Relaxed crystal structures

LiPd (Pm-3m), relaxed in PBE:
{"group": "Pm-3m", "cell": {"a": 2.993}, "sites": [["Li", "1a", 0, 0, 0], ["Pd", "1b", 0.5, 0.5, 0.5]]}

LiPdH (P4/mmm), relaxed in PBE:
{"group": "P4/mmm", "cell": {"a": 2.956, "c": 3.519}, "sites": [["Pd", "1a", 0, 0, 0], ["Li", "1d", 0.5, 0.5, 0.5], ["H", "1b", 0, 0, 0.5]]}

LiPd2Si (Fm-3m), relaxed in PBE:
{"group": "Fm-3m", "cell": {"a": 5.951}, "sites": [["Si", "4a", 0, 0, 0], ["Li", "4b", 0.5, 0.5, 0.5], ["Pd", "8c", 0.25, 0.25, 0.25]]}

Li3Pd (Fm-3m), relaxed in PBE:
{"group": "Fm-3m", "cell": {"a": 6.176}, "sites": [["Pd", "4a", 0, 0, 0], ["Li", "4b", 0.5, 0.5, 0.5], ["Li", "8c", 0.25, 0.25, 0.25]]}

LiSc2Pd (Fm-3m), relaxed in PBE:
{"group": "Fm-3m", "cell": {"a": 6.676}, "sites": [["Pd", "4a", 0, 0, 0], ["Li", "4b", 0.5, 0.5, 0.5], ["Sc", "8c", 0.25, 0.25, 0.25]]}

LiTi2Pd (Fm-3m), relaxed in PBE:
{"group": "Fm-3m", "cell": {"a": 6.324}, "sites": [["Pd", "4a", 0, 0, 0], ["Li", "4b", 0.5, 0.5, 0.5], ["Ti", "8c", 0.25, 0.25, 0.25]]}

LiCa2Pd (Fm-3m), relaxed in PBE:
{"group": "Fm-3m", "cell": {"a": 7.321}, "sites": [["Pd", "4a", 0, 0, 0], ["Li", "4b", 0.5, 0.5, 0.5], ["Ca", "8c", 0.25, 0.25, 0.25]]}

LiSc2Pd (P4/mmm), relaxed in PBE:
{"group": "P4/mmm", "cell": {"a": 3.394, "c": 6.765}, "sites": [["Pd", "1a", 0, 0, 0], ["Li", "1b", 0, 0, 0.5], ["Sc", "2h", 0.5, 0.5, 0.232]]}

Li2ScPd (F-43m), relaxed in PBE:
{"group": "F-43m", "cell": {"a": 6.468}, "sites": [["Pd", "4a", 0, 0, 0], ["Li", "4b", 0.5, 0.5, 0.5], ["Sc", "4c", 0.25, 0.25, 0.25], ["Li", "4d", 0.75, 0.75, 0.75]]}

LiPd (P-6m2), relaxed in PBE:
{"group": "P-6m2", "cell": {"a": 2.797, "c": 4.164}, "sites": [["Pd", "1a", 0, 0, 0], ["Li", "1d", "1/3", "2/3", 0.5]]}

Li2RhPd (Fm-3m), relaxed in PBE:
{"group": "Fm-3m", "cell": {"a": 5.903}, "sites": [["Pd", "4a", 0, 0, 0], ["Rh", "4b", 0.5, 0.5, 0.5], ["Li", "8c", 0.25, 0.25, 0.25]]}

LiRh (Pm-3m), relaxed in PBE:
{"group": "Pm-3m", "cell": {"a": 2.914}, "sites": [["Li", "1a", 0, 0, 0], ["Rh", "1b", 0.5, 0.5, 0.5]]}

Li2Sc3Pd3 (P4mm), relaxed in PBE:
{"group": "P4mm", "cell": {"a": 3.309, "c": 13.297}, "sites": [["Sc", "1a", 0, 0, 0], ["Pd", "1b", 0.5, 0.5, 0.1186], ["Sc", "1a", 0, 0, 0.2464], ["Pd", "1b", 0.5, 0.5, 0.3673], ["Sc", "1a", 0, 0, 0.4961], ["Pd", "1b", 0.5, 0.5, 0.6095], ["Li", "1a", 0, 0, 0.7174], ["Li", "1b", 0.5, 0.5, 0.8287]]}

Li3Sc4Pd3 (P4/mmm), relaxed in PBE:
{"group": "P4/mmm", "cell": {"a": 3.362, "c": 16.919}, "sites": [["Pd", "1a", 0, 0, 0], ["Sc", "2h", 0.5, 0.5, 0.0955], ["Pd", "2g", 0, 0, 0.1942], ["Sc", "2h", 0.5, 0.5, 0.2839], ["Li", "2g", 0, 0, 0.4055], ["Li", "1d", 0.5, 0.5, 0.5]]}

Li4Sc5Pd4 (I4/mmm), relaxed in PBE:
{"group": "I4/mmm", "cell": {"a": 3.327, "c": 45.208}, "sites": [["Sc", "2a", 0, 0, 0], ["Pd", "4e", 0, 0, 0.4634], ["Sc", "4e", 0, 0, 0.073], ["Pd", "4e", 0, 0, 0.3894], ["Sc", "4e", 0, 0, 0.1447], ["Li", "4e", 0, 0, 0.3074], ["Li", "4e", 0, 0, 0.2294]]}

Li2Pd (P6/mmm), relaxed in PBE:
{"group": "P6/mmm", "cell": {"a": 4.244, "c": 2.716}, "sites": [["Pd", "1a", 0, 0, 0], ["Li", "2d", "1/3", "2/3", 0.5]]}
